Relaxed structures: Pnma CaZrO3(001) on Pm-3m SrZrO3(110)

1 cell of CaZrO3(001) on 2 of SrZrO3(110), with [100] along [1-10]; the film is strained by +3.5% and +1.5% in the plane and −1.8% along its normal. The learned potential PET-MAD placed the film on the substrate, for up to three pairs of terminations. DFT then relaxed up to 6 Å on each side of the interface, with the rest of the substrate held and the rest of the film rigid, and the same atoms of each slab alone.

The interface (14 Ca, 84 O, 14 Sr and 28 Zr atoms), relaxed in r2SCAN+rVV10:
140
Lattice="0 5.8546 0 -8.2797 0 0 0 0 51.84" pbc="T T F"
O -6.205 4.827 6.738
O -2.065 4.827 6.738
O -8.277 2.68 7.446
O -4.138 2.68 7.446
Sr -8.278 0.119 7.594
Sr -4.138 0.119 7.594
Zr -6.208 3.133 7.649
Zr -2.068 3.133 7.649
O -6.208 1.164 8.808
O -2.068 1.164 8.808
O -6.211 4.005 9.409
O -2.071 4.005 9.409
Zr -6.209 0.033 10.486
Zr -2.07 0.033 10.486
O -4.139 5.761 10.527
O 0.001 5.761 10.527
Sr -4.14 3.079 10.693
Sr 0 3.079 10.693
O -6.21 1.464 12.003
O -2.07 1.464 12.003
O -6.21 4.391 12.003
O -2.07 4.391 12.003
Sr -4.14 0 13.466
Sr 0 0 13.466
Zr -6.21 2.927 13.466
O -4.14 2.927 13.466
Zr -2.07 2.927 13.466
O 0 2.927 13.466
O -6.21 1.464 14.93
O -2.07 1.464 14.93
O -6.21 4.391 14.93
O -2.07 4.391 14.93
Zr -6.21 0 16.393
O -4.14 0 16.393
Zr -2.07 0 16.393
O 0 0 16.393
Sr -4.14 2.927 16.393
Sr 0 2.927 16.393
O -6.21 1.464 17.857
O -2.07 1.464 17.857
O -6.21 4.391 17.857
O -2.07 4.391 17.857
Sr -4.14 0 19.321
Sr 0 0 19.321
Zr -6.21 2.927 19.321
O -4.14 2.927 19.321
Zr -2.07 2.927 19.321
O 0 2.927 19.321
O -6.21 1.464 20.785
O -2.07 1.464 20.785
O -6.21 4.391 20.785
O -2.07 4.391 20.785
O -4.14 0.126 21.983
Sr -4.141 2.874 22.127
Sr -0.002 3.041 22.144
Zr -6.162 5.841 22.265
Zr -2.118 5.841 22.265
O 0 5.782 22.426
O -5.838 4.199 23.528
O -2.442 4.198 23.528
O -5.983 1.271 23.897
O -2.298 1.271 23.897
O -0.001 2.869 24.64
Sr -4.14 5.686 25.017
Sr -0.001 0.249 25.095
Zr -6.216 2.954 25.148
Zr -2.066 2.954 25.149
O -4.141 3.006 25.645
O -6.605 4.66 26.285
O -1.677 4.661 26.285
O -6.653 1.737 26.804
O -1.628 1.737 26.805
O -4.141 0.252 27.447
Ca -8.279 3.232 27.801
Zr -6.215 0.011 27.942
Zr -2.067 0.011 27.942
Ca -4.142 2.621 27.991
O -0.002 5.623 28.477
O -5.732 4.103 28.987
O -2.555 4.106 28.988
O -5.762 1.183 29.603
O -2.522 1.185 29.602
O -0.003 2.713 30.079
Ca -4.14 5.548 30.551
Zr -6.211 2.948 30.654
Zr -2.07 2.949 30.651
Ca 0.001 0.35 30.756
O -4.142 3.178 31.214
O -6.686 4.699 31.716
O -1.597 4.701 31.715
O -6.685 1.766 32.312
O -1.608 1.773 32.316
O -4.138 0.257 32.826
Ca -0.005 3.261 33.289
Zr -6.21 0.017 33.382
Zr -2.07 0.017 33.383
Ca -4.133 2.625 33.475
O -0.003 5.632 33.938
O -5.743 4.117 34.449
O -2.538 4.117 34.449
O -5.743 1.19 35.051
O -2.535 1.189 35.053
O -0.004 2.708 35.563
Ca -4.133 5.553 36.027
Zr -6.211 2.943 36.118
Zr -2.071 2.943 36.118
Ca -0.005 0.333 36.211
O -4.138 3.18 36.675
O -6.681 4.695 37.187
O -1.609 4.7 37.185
O -6.685 1.766 37.784
O -1.608 1.773 37.788
O -4.138 0.257 38.298
Ca -0.005 3.261 38.761
Zr -6.21 0.017 38.854
Zr -2.07 0.017 38.855
Ca -4.133 2.625 38.947
O -0.003 5.632 39.409
O -5.743 4.117 39.921
O -2.538 4.117 39.92
O -5.719 1.222 40.502
O -2.565 1.224 40.503
O 0 2.724 41.053
Ca -4.142 5.516 41.452
Zr -6.205 2.908 41.612
Zr -2.076 2.908 41.614
Ca -0.002 0.374 41.687
O -4.14 3.197 42.165
O -6.496 4.864 42.453
O -1.786 4.863 42.454
O -6.648 1.817 43.297
O -1.631 1.815 43.295
O -4.14 0.373 44.14
Zr -6.234 5.662 44.23
Zr -2.048 5.662 44.23
Ca -4.144 2.788 44.419
Ca -0.002 3.089 44.535
O 0 5.712 44.64
O -6.035 3.944 45.116
O -2.243 3.94 45.113

The strained slab of Pnma CaZrO3(001) alone (14 Ca, 42 O and 14 Zr atoms), relaxed in r2SCAN+rVV10:
70
Lattice="0 5.8546 0 -8.2797 0 0 0 0 32" pbc="T T F"
O -6.389 1.938 6.999
O -1.893 1.938 6.999
O -4.141 0.174 7.473
Ca -4.143 2.784 7.604
Ca -0.001 3.098 7.703
Zr -6.188 0.222 7.886
Zr -2.094 0.223 7.886
O -0.001 5.515 7.967
O -5.772 4.075 8.824
O -2.512 4.076 8.823
O -5.912 1.03 9.656
O -2.369 1.03 9.657
O -0.002 2.686 9.952
Ca -4.141 5.505 10.423
Zr -6.216 2.977 10.51
Zr -2.067 2.978 10.508
Ca -0.001 0.376 10.678
O -4.142 3.157 11.061
O -6.702 4.667 11.608
O -1.58 4.668 11.607
O -6.685 1.766 12.194
O -1.608 1.772 12.198
O -4.138 0.257 12.708
Ca -0.006 3.26 13.171
Zr -6.21 0.017 13.264
Zr -2.07 0.016 13.265
Ca -4.133 2.625 13.358
O -0.003 5.632 13.82
O -5.743 4.116 14.331
O -2.538 4.117 14.331
O -5.743 1.189 14.933
O -2.535 1.188 14.935
O -0.004 2.708 15.446
Ca -4.133 5.552 15.909
Zr -6.211 2.943 16
Zr -2.071 2.943 16.001
Ca -0.005 0.332 16.093
O -4.138 3.18 16.557
O -6.681 4.695 17.069
O -1.609 4.699 17.067
O -6.685 1.766 17.666
O -1.608 1.772 17.67
O -4.138 0.257 18.18
Ca -0.006 3.26 18.643
Zr -6.21 0.017 18.736
Zr -2.07 0.016 18.737
Ca -4.133 2.625 18.83
O -0.003 5.632 19.292
O -5.743 4.116 19.803
O -2.538 4.117 19.803
O -5.719 1.221 20.384
O -2.565 1.223 20.385
O 0 2.724 20.936
Ca -4.143 5.516 21.334
Zr -6.205 2.908 21.494
Zr -2.076 2.908 21.496
Ca -0.002 0.373 21.569
O -4.14 3.196 22.047
O -6.496 4.863 22.336
O -1.786 4.863 22.336
O -6.648 1.816 23.18
O -1.631 1.814 23.177
O -4.14 0.372 24.022
Zr -6.234 5.661 24.112
Zr -2.048 5.661 24.112
Ca -4.144 2.787 24.301
Ca -0.002 3.088 24.417
O -0.001 5.712 24.522
O -6.035 3.943 24.998
O -2.243 3.939 24.995
